Relaxed point defects in ZnTiO3 (R3c)

Each is one defect in a periodic cell, named by the atoms that it adds and removes. Nearby atoms may have rearranged, and its site needn't be the most stable one. Unless it was free, the lattice is the bulk crystal's, which may come from another functional.

In in place of one Ti atom (InO48Ti15Zn16, charge -1), relaxed in r2SCAN:
80
Lattice="-5.0826 -8.8034 0 -10.1652 0 0 -5.0826 -2.9345 -9.1681" pbc="T T T"
Zn -15.251 -11.731 -9.167
Zn -12.714 -7.344 -9.164
Ti -17.772 -10.26 -8.451
Ti -12.725 -10.263 -8.45
Ti -15.25 -5.889 -8.45
Ti -10.168 -5.869 -8.427
O -14.352 -10.457 -7.562
O -9.261 -10.382 -7.63
O -17.131 -8.754 -7.558
O -12.072 -8.743 -7.568
O -14.265 -7.198 -7.561
O -9.185 -7.197 -7.555
O -11.805 -6.052 -7.554
O -6.725 -6.079 -7.569
O -14.528 -4.398 -7.626
O -9.506 -4.358 -7.552
O -11.703 -2.783 -7.569
O -6.714 -2.828 -7.624
Zn -15.248 -8.804 -6.874
Zn -10.196 -8.787 -6.847
Zn -12.679 -4.385 -6.844
Zn -7.624 -4.438 -6.843
In -5.084 -2.933 -6.164
Ti -12.704 -7.322 -6.138
Ti -7.642 -7.343 -6.14
Ti -10.154 -2.948 -6.139
O -15.875 -10.225 -5.257
O -8.609 -8.663 -5.257
O -13.706 -8.638 -5.26
O -16.161 -7.552 -5.263
O -11.084 -7.476 -5.256
O -8.31 -5.862 -5.253
O -13.362 -5.819 -5.255
O -11.1 -4.268 -5.254
O -8.523 -3.126 -5.259
O -10.903 -10.041 -5.229
O -6.18 -4.418 -5.224
O -13.414 -3.144 -5.226
Zn -12.743 -10.266 -4.583
Zn -17.766 -10.243 -4.582
Zn -15.236 -5.904 -4.583
Zn -10.164 -5.868 -4.537
Ti -15.251 -8.803 -3.861
Ti -10.197 -8.831 -3.848
Ti -12.719 -4.362 -3.847
Ti -7.585 -4.414 -3.847
O -6.723 -9.002 -2.979
O -14.604 -7.284 -2.976
O -9.522 -7.284 -2.97
O -11.714 -5.718 -2.973
O -9.262 -4.599 -2.973
O -4.19 -4.583 -2.971
O -6.958 -2.883 -2.972
O -9.17 -1.318 -2.979
O -4.1 -1.335 -2.973
O -11.807 -8.972 -2.916
O -6.656 -5.74 -2.915
O -12.034 -2.893 -2.913
Zn -7.649 -7.354 -2.289
Zn -12.71 -7.308 -2.293
Zn -10.139 -2.945 -2.294
Zn -5.084 -2.934 -2.268
Ti -10.166 -5.87 -1.59
Ti -5.095 -5.871 -1.557
Ti -7.62 -1.461 -1.556
Ti -2.537 -1.48 -1.557
O -13.362 -8.759 -0.681
O -8.294 -8.752 -0.709
O -11.153 -7.183 -0.682
O -6.064 -7.195 -0.679
O -8.533 -6.065 -0.684
O -13.597 -6.049 -0.712
O -10.811 -4.357 -0.683
O -5.734 -4.353 -0.666
O -8.604 -2.809 -0.711
O -3.53 -2.79 -0.669
O -11.066 -1.652 -0.684
O -5.983 -1.663 -0.671
Zn -12.7 -4.404 0
Zn -10.163 0 -0.001

In in place of one Ti atom (InO48Ti15Zn16, charge +1), loosely relaxed in r2SCAN:
80
Lattice="-5.0826 -8.8034 0 -10.1652 0 0 -5.0826 -2.9345 -9.1681" pbc="T T T"
Zn -12.72 -7.336 -9.148
Zn -10.156 -2.958 -9.146
Ti -12.74 -10.232 -8.459
Ti -15.326 -6.083 -8.542
Ti -17.753 -10.282 -8.423
Ti -10.211 -5.857 -8.43
O -9.296 -10.343 -7.673
O -6.808 -6.162 -7.665
O -12.073 -8.728 -7.572
O -14.294 -7.25 -7.552
O -9.207 -7.158 -7.551
O -9.515 -4.345 -7.565
O -6.659 -2.781 -7.638
O -14.345 -10.472 -7.549
O -17.146 -8.791 -7.519
O -11.846 -6.027 -7.546
O -11.723 -2.808 -7.512
O -14.759 -4.623 -7.226
Zn -7.595 -4.433 -7.015
Zn -10.205 -8.704 -6.867
Zn -15.254 -8.843 -6.837
Zn -12.659 -4.4 -6.72
Ti -7.621 -7.352 -6.148
Ti -12.705 -7.33 -6.12
Ti -10.113 -2.96 -6.142
In -5.037 -2.683 -6.125
O -5.538 -4.712 -6.02
O -8.624 -8.646 -5.264
O -16.169 -7.583 -5.256
O -11.063 -7.463 -5.26
O -8.183 -5.766 -5.274
O -8.387 -3.181 -5.308
O -15.828 -10.259 -5.231
O -10.979 -9.962 -5.164
O -13.708 -8.629 -5.234
O -13.285 -5.838 -5.195
O -11.041 -4.259 -5.209
O -13.398 -3.116 -5.215
Zn -17.738 -10.213 -4.559
Zn -10.115 -5.89 -4.607
Zn -15.184 -5.968 -4.523
Zn -7.712 -1.46 -4.535
Ti -15.249 -8.807 -3.852
Ti -10.213 -8.793 -3.81
Ti -12.69 -4.353 -3.818
Ti -7.761 -4.386 -3.796
O -6.586 -5.677 -3.096
O -6.717 -9.004 -2.969
O -14.606 -7.294 -2.962
O -9.48 -7.214 -2.992
O -4.188 -4.562 -2.986
O -6.943 -2.894 -3.024
O -9.152 -1.321 -2.955
O -4.105 -1.297 -2.974
O -11.687 -5.706 -2.947
O -9.285 -4.531 -2.891
O -12.044 -2.88 -2.882
O -11.804 -8.935 -2.84
Zn -12.732 -7.273 -2.303
Zn -7.59 -7.307 -2.33
Zn -10.186 -2.868 -2.251
Zn -5.092 -2.902 -2.272
Ti -10.192 -5.95 -1.58
Ti -5.086 -5.819 -1.578
Ti -2.558 -1.457 -1.54
Ti -7.646 -1.425 -1.518
O -6.127 -7.135 -0.759
O -8.292 -8.74 -0.691
O -13.609 -6.062 -0.727
O -8.547 -6.045 -0.693
O -10.864 -4.405 -0.685
O -5.756 -4.34 -0.675
O -3.572 -2.765 -0.684
O -6.01 -1.661 -0.669
O -13.426 -8.797 -0.595
O -11.165 -7.223 -0.649
O -8.65 -2.772 -0.609
O -11.072 -1.645 -0.627
Zn -5.178 -8.723 -0.062
Zn -2.631 -4.405 -0.022

In in place of one Ti atom (InO48Ti15Zn16, charge +3), loosely relaxed in r2SCAN:
80
Lattice="-5.0826 -8.8034 0 -10.1652 0 0 -5.0826 -2.9345 -9.1681" pbc="T T T"
Ti -15.372 -6.143 -8.695
Ti -12.742 -10.235 -8.49
Ti -10.082 -5.89 -8.513
Ti -17.858 -10.256 -8.411
O -6.701 -2.952 -7.819
O -9.111 -7.199 -7.595
O -11.738 -6.237 -7.609
O -6.67 -6.068 -7.563
O -9.536 -4.382 -7.552
O -11.622 -2.71 -7.598
O -14.323 -10.462 -7.543
O -9.305 -10.274 -7.534
O -17.123 -8.753 -7.541
O -12.063 -8.822 -7.538
O -14.264 -7.151 -7.55
Zn -12.139 -4.496 -7.086
Zn -15.24 -8.797 -6.891
Zn -7.666 -4.487 -6.878
Zn -10.198 -8.644 -6.801
O -13.838 -3.898 -6.494
In -5.403 -2.716 -6.227
Ti -12.745 -7.353 -6.14
Ti -7.609 -7.36 -6.143
Ti -10.113 -2.867 -6.139
O -13.746 -8.671 -5.277
O -11.052 -7.438 -5.269
O -8.308 -5.834 -5.295
O -6.206 -4.354 -5.259
O -11.158 -4.243 -5.294
O -8.513 -3.098 -5.251
O -15.907 -10.218 -5.246
O -11.04 -9.915 -5.161
O -8.613 -8.65 -5.23
O -16.151 -7.525 -5.236
O -13.629 -3.208 -5.225
O -13.331 -5.932 -5.137
Zn -15.249 -5.837 -4.65
Zn -7.597 -10.224 -4.557
Zn -10.144 -5.819 -4.59
Zn -7.738 -1.438 -4.435
Ti -15.255 -8.749 -3.875
Ti -7.603 -4.398 -3.855
Ti -10.226 -8.805 -3.803
Ti -12.673 -4.489 -3.836
O -6.717 -9.025 -2.971
O -9.487 -7.262 -2.967
O -11.685 -5.753 -2.961
O -6.642 -5.734 -2.979
O -9.3 -4.585 -2.995
O -4.178 -4.608 -2.988
O -12.097 -2.885 -3.034
O -4.119 -1.372 -3.03
O -14.604 -7.305 -2.944
O -7.002 -2.878 -2.929
O -9.163 -1.295 -2.946
O -11.803 -8.951 -2.82
Zn -10.192 -2.91 -2.494
Zn -7.603 -7.355 -2.329
Zn -5.111 -2.96 -2.326
Zn -12.732 -7.311 -2.249
Ti -10.129 -5.987 -1.625
Ti -5.096 -5.86 -1.615
Ti -2.572 -1.476 -1.599
Ti -7.646 -1.463 -1.477
O -8.331 -8.769 -0.768
O -11.173 -7.189 -0.693
O -6.133 -7.164 -0.745
O -13.622 -6.118 -0.714
O -8.542 -6.039 -0.651
O -10.905 -4.435 -0.708
O -5.716 -4.343 -0.725
O -3.526 -2.812 -0.704
O -11.054 -1.735 -0.724
O -8.632 -2.783 -0.578
O -6.01 -1.666 -0.623
O -13.451 -8.823 -0.522
Zn -5.214 -8.794 -0.25
Zn -10.178 -8.784 -0.004
Zn -2.623 -4.479 -0.015
Zn -7.585 -4.406 -0.001

In in place of one Ti atom (InO48Ti15Zn16, charge +2, atomic moments summing to 0.9 μB), loosely relaxed in r2SCAN:
80
Lattice="-5.0826 -8.8034 0 -10.1652 0 0 -5.0826 -2.9345 -9.1681" pbc="T T T"
Zn -12.718 -7.341 -9.153
Zn -7.72 -7.348 -9.16
Zn -10.164 -2.963 -9.144
Ti -15.321 -6.099 -8.567
Ti -12.739 -10.24 -8.454
Ti -17.76 -10.287 -8.422
Ti -10.219 -5.863 -8.431
O -9.298 -10.345 -7.669
O -6.825 -6.15 -7.668
O -12.077 -8.735 -7.566
O -9.526 -4.345 -7.565
O -6.656 -2.798 -7.625
O -14.348 -10.472 -7.54
O -17.152 -8.781 -7.52
O -14.302 -7.248 -7.542
O -9.213 -7.163 -7.545
O -11.857 -6.032 -7.548
O -11.722 -2.804 -7.51
O -14.725 -4.626 -7.245
Zn -7.617 -4.436 -7.015
Zn -10.206 -8.71 -6.858
Zn -15.26 -8.845 -6.835
Zn -12.637 -4.407 -6.71
Ti -7.628 -7.359 -6.138
Ti -12.709 -7.349 -6.125
O -5.483 -4.772 -6.071
Ti -10.11 -2.957 -6.143
In -5.046 -2.694 -6.124
O -8.625 -8.654 -5.257
O -16.164 -7.585 -5.258
O -11.064 -7.462 -5.258
O -8.176 -5.766 -5.269
O -8.388 -3.19 -5.31
O -15.836 -10.261 -5.231
O -10.979 -9.964 -5.165
O -13.71 -8.639 -5.234
O -13.287 -5.851 -5.181
O -11.054 -4.271 -5.216
O -13.4 -3.133 -5.228
Zn -10.11 -5.891 -4.603
Zn -17.748 -10.226 -4.55
Zn -15.167 -5.99 -4.506
Zn -7.711 -1.466 -4.529
Ti -15.257 -8.82 -3.853
Ti -10.215 -8.798 -3.803
Ti -12.686 -4.366 -3.804
Ti -7.765 -4.39 -3.785
O -6.582 -5.682 -3.098
O -6.723 -9.01 -2.967
O -14.61 -7.294 -2.965
O -9.478 -7.214 -2.993
O -4.196 -4.566 -2.995
O -6.946 -2.898 -3.025
O -9.154 -1.324 -2.954
O -4.108 -1.304 -2.972
O -11.689 -5.712 -2.942
O -9.298 -4.533 -2.889
O -12.051 -2.881 -2.885
O -11.807 -8.937 -2.836
Zn -12.735 -7.278 -2.298
Zn -7.588 -7.312 -2.326
Zn -10.191 -2.866 -2.257
Zn -5.095 -2.909 -2.271
Ti -10.188 -5.963 -1.58
Ti -5.091 -5.823 -1.574
Ti -2.568 -1.462 -1.533
Ti -7.647 -1.426 -1.515
O -6.133 -7.142 -0.757
O -8.295 -8.748 -0.679
O -13.606 -6.061 -0.73
O -8.548 -6.05 -0.685
O -10.874 -4.412 -0.679
O -5.756 -4.345 -0.672
O -3.575 -2.777 -0.68
O -6.012 -1.669 -0.668
O -13.426 -8.798 -0.589
O -11.166 -7.227 -0.647
O -8.656 -2.782 -0.611
O -11.071 -1.653 -0.627
Zn -5.178 -8.729 -0.062
